Relaxed point defects in TiSn9O20 (C2/m)

Each is one defect in a periodic cell, named by the atoms that it adds and removes. Nearby atoms may have rearranged, and its site needn't be the most stable one. Unless it was free, the lattice is the bulk crystal's, which may come from another functional.

Ti in place of one O atom (O59Sn27Ti4, charge +5, atomic moments summing to 0.7 μB), loosely relaxed in r2SCAN:
90
Lattice="0.3188 -6.7054 -7.4182 -6.8705 3.3527 -7.4155 7.5081 3.3527 -7.421" pbc="T T T"
O -0.587 -1.278 -19.258
Sn 0.73 0.078 -18.293
O 2.285 1.296 -17.916
O 2.169 -1.28 -17.812
O 0.233 3.173 -17.433
Sn 3.621 -0.042 -17.027
O -0.209 0.062 -16.564
O -2.145 -2.099 -16.36
O 5.043 -1.301 -16.202
Sn -2.237 -0.081 -16.155
Sn -0.738 3.107 -15.699
O 2.56 0.034 -15.249
O 0.73 4.569 -15.006
O 0.677 -2.014 -14.852
O 0.614 1.936 -14.764
Ti 0.653 -0.083 -14.742
O 5.816 -3.501 -14.333
O -1.306 -0.136 -14.338
Sn 2.051 -3.369 -14.129
Sn 2.089 3.221 -14.146
O -1.745 -3.296 -13.726
O 5.431 0.046 -13.738
O -1.507 3.688 -13.744
Ti -0.266 5.282 -13.7
O -3.562 1.373 -13.456
O 3.407 -2.013 -13.373
Sn -3.75 -3.345 -13.345
O -3.845 -1.279 -13.289
Sn 3.41 0.015 -13.337
O 3.448 2.039 -13.267
O 1.369 -0.047 -12.971
Sn -2.313 -0.095 -12.571
Sn 4.75 -3.196 -12.494
O 0.987 3.609 -12.384
O 1.083 -3.322 -12.275
O 6.342 -2.061 -11.93
Sn 6.258 0.015 -11.877
O -0.905 1.247 -11.885
Sn -0.926 -3.402 -11.814
O -0.939 -1.366 -11.689
Sn -0.94 3.212 -11.695
O -2.931 3.348 -11.515
O -2.943 -3.439 -11.428
O 4.254 -0.129 -11.436
Sn 0.495 -0.016 -11.099
O -3.253 0.093 -10.787
O 3.94 3.441 -10.801
O 3.927 -3.336 -10.683
O 1.931 1.352 -10.533
Sn 1.925 -3.253 -10.449
Sn -5.253 -0.012 -10.39
O -5.299 2.047 -10.362
Sn 1.931 3.387 -10.41
O 1.898 -1.266 -10.324
O -0.071 3.331 -9.906
O -0.024 -3.637 -9.821
Sn -3.803 3.244 -9.689
Sn 3.299 0.086 -9.641
O -0.387 0.059 -9.242
O -2.477 -2.032 -8.959
Sn -2.433 -0.007 -8.89
O 4.835 1.276 -8.927
O -2.436 2.026 -8.866
Sn 4.768 3.357 -8.914
O 4.544 -1.372 -8.75
Ti 0.935 -5.505 -8.596
O 2.532 -3.624 -8.463
O -4.463 -0.066 -8.503
O 2.739 3.3 -8.498
Sn -1.119 -3.214 -8.083
Sn -1.068 3.359 -8.082
O 2.29 0.136 -7.86
O -4.919 3.494 -7.87
O 0.348 -1.928 -7.455
Ti 0.322 0.074 -7.448
O 0.306 2.018 -7.355
O 0.263 -4.574 -7.213
O -1.6 -0.024 -6.991
Sn 1.735 -3.141 -6.595
Sn 3.17 0.073 -6.016
O -4.095 1.309 -6.009
O 3.131 2.098 -5.835
O 1.152 -0.045 -5.626
Sn -2.639 0.047 -5.21
O 0.77 -3.187 -4.836
O -1.178 1.282 -4.49
O -1.318 -1.316 -4.376
Sn 0.198 -0.103 -3.872
O 1.573 1.283 -2.929
O -0.693 0.149 -1.918

Sn in place of one O atom (O59Sn28Ti3, charge +2), loosely relaxed in r2SCAN:
90
Lattice="0.3188 -6.7054 -7.4182 -6.8705 3.3527 -7.4155 7.5081 3.3527 -7.421" pbc="T T T"
O 1.619 -0.029 -20.389
O -0.657 -1.352 -19.229
Sn 0.764 -0.045 -18.532
O 2.186 -1.338 -17.784
O 2.151 1.267 -17.812
O 0.191 3.359 -17.38
Sn 3.542 -0.004 -16.976
O -0.19 -0.313 -16.65
O -2.432 -1.887 -16.404
O 4.975 -1.315 -16.268
Sn -2.263 0.132 -16.294
Sn -0.484 -2.35 -16.01
Sn -0.757 3.433 -15.579
O 2.591 0.182 -15.205
O 0.6 2.036 -14.868
O 0.664 4.706 -14.852
O 0.966 -1.774 -14.7
Ti 0.682 0.141 -14.629
O 5.892 -3.377 -14.384
O -1.292 -0.034 -14.436
Sn 2.061 3.343 -14.154
Sn 2.037 -3.394 -14.076
O -1.756 3.336 -13.797
O 5.466 -0.036 -13.736
O 3.463 -2.068 -13.374
O -3.701 -1.347 -13.421
O -3.729 1.273 -13.39
O 3.467 2.03 -13.363
Sn -3.907 -3.367 -13.25
Sn 3.446 -0.032 -13.349
O 1.402 0.127 -12.913
Sn 4.86 -3.37 -12.601
Sn -2.331 -0.014 -12.634
O 1.121 3.338 -12.356
O 1.021 -3.359 -12.276
Sn -0.909 3.312 -11.961
O -0.944 -1.332 -11.868
O -0.935 1.269 -11.859
O 6.223 -2.078 -11.759
Sn 6.258 -0.041 -11.845
Sn -0.995 -3.363 -11.707
O 4.237 0.017 -11.457
O -3.015 -3.351 -11.394
O -2.921 3.268 -11.43
Sn 0.453 -0.013 -11.072
O 3.877 -3.255 -10.808
O -3.295 -0.065 -10.83
O 3.94 3.36 -10.765
Sn 1.946 3.316 -10.454
Sn 1.882 -3.372 -10.415
O 1.876 -1.309 -10.419
Sn -5.312 -0.033 -10.395
O 1.879 1.292 -10.388
O -5.311 2.011 -10.39
O -0.063 3.303 -10.105
O -0.125 -3.381 -9.904
Sn 3.28 0.004 -9.663
Sn -3.935 3.316 -9.627
O -0.436 -0.046 -9.217
Sn -2.478 -0.083 -8.951
O -2.468 -2.09 -8.874
O 4.728 -1.244 -8.912
O 4.669 1.323 -8.894
O -2.621 1.951 -8.829
Sn 4.686 3.354 -8.827
O 2.602 -3.234 -8.493
O -4.501 -0.102 -8.515
O 2.649 3.305 -8.493
Sn -1.086 -3.409 -8.103
O 2.29 -0.06 -7.837
O -4.966 3.332 -7.808
O 0.326 -4.73 -7.407
O 0.259 -2.026 -7.36
Ti 0.463 -0.106 -7.442
O 0.401 1.852 -7.259
Sn -1.604 2.386 -7.054
O -1.664 0.223 -6.982
Sn 1.698 -3.376 -6.679
O -4.027 1.289 -5.954
Sn 3.103 -0.027 -5.881
O 3.125 2.016 -5.903
O 1.078 -0.127 -5.559
Sn -2.662 -0.092 -5.141
O 0.765 -3.41 -4.87
O -1.242 -1.346 -4.433
O -1.257 1.276 -4.444
Sn 0.158 -0.037 -3.706
O 1.562 1.281 -3.019
O -0.77 -0.001 -1.831
Ti -0.004 -0.01 -0.051

Sn in place of one O atom (O59Sn28Ti3, charge +4), loosely relaxed in r2SCAN:
90
Lattice="0.3188 -6.7054 -7.4182 -6.8705 3.3527 -7.4155 7.5081 3.3527 -7.421" pbc="T T T"
O 1.63 -0.073 -20.42
O -0.627 -1.374 -18.979
Sn 0.785 0.141 -18.623
O 2.251 1.279 -17.867
O 1.928 -1.384 -17.626
O 0.202 3.28 -17.377
Sn 3.513 -0.05 -16.961
O -0.157 0.042 -16.659
Sn -0.116 -1.965 -16.608
O -2.107 -1.983 -16.278
O 4.947 -1.329 -16.243
Sn -2.281 0.116 -16.22
Sn -0.758 3.434 -15.586
O 2.499 0.052 -15.197
O 0.685 4.718 -14.901
O 0.603 -1.949 -14.773
O 0.594 2.058 -14.767
Ti 0.613 0.2 -14.573
O 5.897 -3.442 -14.356
O -1.311 0.034 -14.4
Sn 1.973 -3.369 -14.103
Sn 2.077 3.398 -14.149
O -1.751 3.411 -13.794
O 5.443 0.031 -13.737
O 3.427 -2.086 -13.38
O -3.704 -1.343 -13.39
O -3.742 1.284 -13.387
Sn -3.907 -3.344 -13.283
Sn 3.431 -0.043 -13.345
O 3.424 2.037 -13.338
O 1.384 -0.014 -12.914
Sn 4.823 -3.411 -12.583
Sn -2.35 -0.009 -12.608
O 1.001 -3.355 -12.272
O 1.131 3.406 -12.345
Sn -0.889 3.259 -11.988
O 6.181 -2.051 -11.87
O -0.887 1.232 -11.91
O -0.991 -1.363 -11.838
Sn 6.243 -0.007 -11.844
Sn -0.991 -3.372 -11.654
O 4.231 -0.003 -11.456
O -3.028 -3.445 -11.43
O -2.888 3.284 -11.432
Sn 0.445 -0.078 -11.058
O 3.906 -3.326 -10.754
O -3.283 -0.004 -10.807
O 3.939 3.42 -10.765
Sn 1.97 3.225 -10.486
Sn 1.893 -3.391 -10.413
O 1.879 -1.351 -10.378
Sn -5.297 0.015 -10.385
O 1.901 1.229 -10.449
O -5.277 2.048 -10.37
O -0.076 3.058 -10.068
O -0.113 -3.42 -9.87
Sn 3.286 -0.023 -9.655
Sn -3.838 3.341 -9.608
O -0.439 -0.084 -9.214
O -2.501 -2.117 -8.897
O 4.696 -1.251 -8.856
Sn -2.473 -0.098 -8.937
O 4.678 1.323 -8.93
O -2.511 1.977 -8.825
Sn 4.67 3.343 -8.801
O 2.609 -3.364 -8.47
O -4.491 -0.097 -8.506
O 2.618 3.311 -8.51
Sn -1.103 -3.405 -8.091
O 2.271 -0.028 -7.836
O -4.918 3.376 -7.822
O 0.295 -4.736 -7.368
O 0.269 -2.025 -7.365
Ti 0.451 -0.114 -7.445
O 0.329 1.925 -7.383
O -1.666 0.187 -6.974
Sn -1.613 2.348 -7.039
Sn 1.683 -3.379 -6.66
O -3.968 1.325 -5.991
Sn 3.096 -0.016 -5.883
O 3.08 2.024 -5.905
O 1.06 -0.063 -5.575
Sn -2.655 -0.107 -5.136
O 0.756 -3.42 -4.85
O -1.249 1.298 -4.487
O -1.227 -1.322 -4.387
Sn 0.191 -0.004 -3.699
O 1.629 1.279 -3.006
O -0.779 0.04 -1.837
Ti -0.013 0.006 -0.094

Sn in place of one O atom (O59Sn28Ti3, charge +6), loosely relaxed in r2SCAN:
90
Lattice="0.3188 -6.7054 -7.4182 -6.8705 3.3527 -7.4155 7.5081 3.3527 -7.421" pbc="T T T"
O 1.491 0.043 -20.398
O -0.682 -1.26 -19.223
Sn 0.735 0.029 -18.505
O 2.275 -1.255 -17.991
O 2.238 1.303 -17.877
O 0.2 3.378 -17.38
Sn 3.589 0.006 -17.064
O -0.09 -0.002 -16.606
Sn -2.143 0.179 -16.46
O 4.999 -1.302 -16.367
O -2.209 -1.939 -16.18
Sn -0.786 3.508 -15.609
O 2.554 0.013 -15.279
O 0.231 -2.547 -14.869
Ti 0.754 0.34 -14.924
O 0.63 2.118 -14.873
O 0.651 4.747 -14.849
O 5.868 -3.299 -14.422
O -1.318 0.108 -14.396
Sn -1.507 -1.866 -14.307
Sn 2.077 3.431 -14.136
Sn 1.989 -3.413 -14.041
O -1.735 3.306 -13.798
O 5.414 -0.045 -13.722
O -3.414 -1.477 -13.477
O 3.373 -2.052 -13.394
O 3.429 2.045 -13.389
Sn 3.396 -0.013 -13.317
O -3.791 1.268 -13.343
Sn -4.09 -3.473 -13.174
O 1.315 -0.047 -13.085
Sn 4.846 -3.311 -12.658
Sn -2.375 0.246 -12.444
O 1.113 3.396 -12.375
O 1.015 -3.342 -12.225
O -1.004 -1.444 -12.197
Sn -0.899 3.451 -11.975
Sn 6.236 -0.018 -11.835
O -0.859 1.344 -11.798
O 6.162 -2.034 -11.731
Sn -0.913 -3.489 -11.555
O -2.908 -3.393 -11.542
O 4.184 0.053 -11.431
O -2.894 3.253 -11.408
Sn 0.524 -0.02 -11.199
O 3.879 -3.332 -10.847
O 3.963 3.359 -10.803
O -3.264 -0.039 -10.713
Sn 1.981 3.407 -10.519
Sn 1.916 -3.366 -10.359
O 1.845 -1.298 -10.407
Sn -5.315 0.006 -10.393
O 1.809 1.353 -10.369
O -5.254 2.038 -10.31
O -0.046 3.504 -10.118
O -0.071 -3.333 -9.807
Sn 3.223 0.045 -9.608
Sn -3.873 3.375 -9.563
O -0.488 0.239 -9.303
O -2.434 -2.113 -8.958
O 4.72 -1.198 -8.922
Sn -2.523 -0.114 -8.783
O 4.594 1.368 -8.837
Sn 4.624 3.38 -8.843
O -2.527 2.033 -8.671
Sn -0.57 2.299 -8.715
O 2.736 -3.292 -8.478
O -4.52 -0.079 -8.493
O 2.55 3.421 -8.507
Sn -1.121 -3.443 -8.052
O 2.253 -0.149 -7.794
O -4.931 3.351 -7.75
O 0.358 -4.737 -7.435
O 0.292 -2.103 -7.391
Ti 0.402 -0.254 -7.185
O 0.48 1.722 -7.193
O -1.574 -0.109 -6.981
Sn 1.731 -3.41 -6.722
O -3.938 1.309 -5.989
Sn 3.134 0.011 -5.913
O 3.13 2.035 -5.927
O 1.118 -0.16 -5.476
Sn -2.607 -0.1 -5.189
O 0.806 -3.445 -4.895
O -1.208 1.262 -4.488
O -1.199 -1.341 -4.414
Sn 0.183 -0.052 -3.631
O 1.589 1.291 -2.954
O -0.811 0.008 -1.837
Ti -0.05 0.015 -0.099

Sn in place of one O atom (O59Sn28Ti3, charge +3, atomic moments summing to 0.8 μB), loosely relaxed in r2SCAN:
90
Lattice="0.3188 -6.7054 -7.4182 -6.8705 3.3527 -7.4155 7.5081 3.3527 -7.421" pbc="T T T"
O 1.602 -0.029 -20.395
O -0.658 -1.357 -19.195
Sn 0.763 -0.026 -18.538
O 2.167 -1.343 -17.785
O 2.17 1.267 -17.821
O 0.195 3.347 -17.376
Sn 3.54 -0.02 -16.988
O -0.179 -0.293 -16.644
O -2.396 -1.921 -16.299
O 4.978 -1.315 -16.281
Sn -2.265 0.137 -16.272
Sn -0.449 -2.313 -16.079
Sn -0.76 3.442 -15.582
O 2.556 0.104 -15.212
O 0.608 2.045 -14.855
O 0.662 4.715 -14.858
O 0.838 -1.844 -14.649
Ti 0.671 0.175 -14.623
O 5.891 -3.377 -14.381
O -1.292 -0.001 -14.429
Sn 2.069 3.377 -14.155
Sn 2.025 -3.407 -14.073
O -1.756 3.34 -13.799
O 5.461 -0.026 -13.736
O 3.446 -2.077 -13.36
O -3.696 -1.341 -13.415
Sn 3.443 -0.041 -13.352
O -3.736 1.279 -13.383
O 3.449 2.031 -13.377
Sn -3.935 -3.344 -13.252
O 1.399 0.1 -12.922
Sn 4.855 -3.379 -12.595
Sn -2.329 -0.003 -12.63
O 1.128 3.361 -12.353
O 1.021 -3.386 -12.264
Sn -0.904 3.311 -11.97
O -0.946 -1.331 -11.864
O -0.92 1.271 -11.865
O 6.211 -2.077 -11.76
Sn 6.257 -0.04 -11.842
Sn -0.978 -3.348 -11.685
O 4.238 0.032 -11.463
O -3.001 -3.361 -11.428
O -2.913 3.281 -11.42
Sn 0.459 -0.019 -11.073
O 3.893 -3.302 -10.784
O -3.293 -0.051 -10.831
O 3.941 3.367 -10.766
Sn 1.95 3.308 -10.456
Sn 1.893 -3.377 -10.408
O 1.888 -1.315 -10.423
Sn -5.31 -0.025 -10.396
O 1.885 1.288 -10.402
O -5.305 2.018 -10.4
O -0.068 3.252 -10.09
O -0.115 -3.382 -9.888
Sn 3.285 0.005 -9.667
Sn -3.921 3.305 -9.616
O -0.431 -0.064 -9.221
Sn -2.471 -0.087 -8.964
O -2.482 -2.098 -8.886
O 4.729 -1.24 -8.914
O 4.666 1.33 -8.898
O -2.55 1.971 -8.834
Sn 4.678 3.357 -8.821
O 2.608 -3.253 -8.483
O -4.491 -0.073 -8.516
O 2.638 3.326 -8.493
Sn -1.092 -3.406 -8.099
O 2.289 -0.051 -7.84
O -4.958 3.328 -7.803
Ti 0.467 -0.117 -7.457
O 0.323 -4.726 -7.405
O 0.264 -2.021 -7.361
O 0.36 1.9 -7.341
O -1.668 0.184 -6.983
Sn -1.631 2.307 -7.002
Sn 1.696 -3.376 -6.672
O -3.974 1.317 -5.983
Sn 3.103 -0.024 -5.876
O 3.123 2.014 -5.907
O 1.069 -0.072 -5.576
Sn -2.665 -0.125 -5.134
O 0.762 -3.414 -4.868
O -1.262 1.295 -4.501
O -1.226 -1.341 -4.424
Sn 0.168 -0.015 -3.713
O 1.578 1.28 -2.998
O -0.775 0.015 -1.842
Ti -0.017 0.003 -0.068

Sn in place of one O atom (O59Sn28Ti3, charge +5, atomic moments summing to 0.8 μB), loosely relaxed in r2SCAN:
90
Lattice="0.3188 -6.7054 -7.4182 -6.8705 3.3527 -7.4155 7.5081 3.3527 -7.421" pbc="T T T"
O 1.574 -0.108 -20.412
O -0.647 -1.375 -18.96
Sn 0.763 0.132 -18.595
O 2.262 1.276 -17.898
O 1.937 -1.375 -17.623
O 0.206 3.266 -17.378
Sn 3.498 -0.059 -16.961
Sn -0.152 -1.995 -16.573
O -0.16 0.02 -16.644
O -2.134 -1.986 -16.247
O 4.934 -1.334 -16.24
Sn -2.284 0.123 -16.211
Sn -0.758 3.433 -15.587
O 2.503 0.065 -15.194
O 0.696 4.727 -14.933
O 0.592 -1.95 -14.753
O 0.598 2.069 -14.761
Ti 0.615 0.207 -14.579
O 5.893 -3.447 -14.364
O -1.308 0.041 -14.397
Sn 2.086 3.42 -14.172
Sn 1.962 -3.358 -14.089
O -1.751 3.431 -13.793
O 5.435 0.073 -13.727
O 3.427 -2.084 -13.373
O -3.689 -1.34 -13.384
O -3.74 1.288 -13.396
Sn -3.989 -3.312 -13.253
Sn 3.424 -0.043 -13.341
O 3.396 2.053 -13.336
O 1.385 -0.015 -12.917
Sn 4.82 -3.414 -12.58
Sn -2.339 0.019 -12.613
O 1.157 3.459 -12.357
O 0.973 -3.339 -12.257
Sn -0.876 3.277 -11.996
O 6.178 -2.05 -11.874
O -0.869 1.251 -11.92
O -0.996 -1.341 -11.818
Sn 6.247 -0.009 -11.838
Sn -0.992 -3.324 -11.564
O -3.019 -3.441 -11.46
O 4.234 0.027 -11.461
O -2.881 3.27 -11.417
Sn 0.461 -0.05 -11.062
O -3.284 0.02 -10.82
O 3.938 3.46 -10.772
O 3.912 -3.317 -10.747
O 1.917 1.248 -10.454
Sn 1.965 3.247 -10.478
Sn 1.907 -3.383 -10.412
O 1.876 -1.341 -10.371
Sn -5.298 0.019 -10.391
O -5.28 2.054 -10.351
O -0.073 3.06 -10.076
O -0.09 -3.471 -9.827
Sn 3.293 -0.017 -9.658
Sn -3.841 3.341 -9.592
O -0.431 -0.075 -9.219
O -2.474 -2.149 -8.958
Sn -2.467 -0.139 -8.973
O 4.701 -1.246 -8.862
O 4.688 1.329 -8.943
O -2.514 1.962 -8.778
Sn 4.655 3.341 -8.799
O 2.608 -3.367 -8.468
O -4.477 -0.122 -8.517
O 2.608 3.305 -8.501
Sn -1.116 -3.433 -8.067
O 2.284 -0.028 -7.835
O -4.929 3.392 -7.807
Ti 0.478 -0.177 -7.467
O 0.28 -2.051 -7.383
O 0.325 1.91 -7.359
O 0.289 -4.745 -7.336
O -1.661 0.05 -6.991
Sn -1.611 2.122 -6.986
Sn 1.692 -3.387 -6.659
O -3.846 1.387 -6.077
Sn 3.101 -0.01 -5.87
O 3.064 2.029 -5.888
O 1.059 -0.082 -5.583
Sn -2.668 -0.157 -5.126
O 0.756 -3.398 -4.854
O -1.266 1.372 -4.672
O -1.221 -1.303 -4.356
Sn 0.208 0.007 -3.715
O 1.638 1.284 -3.025
O -0.791 0.086 -1.869
Ti -0.036 0.008 -0.116
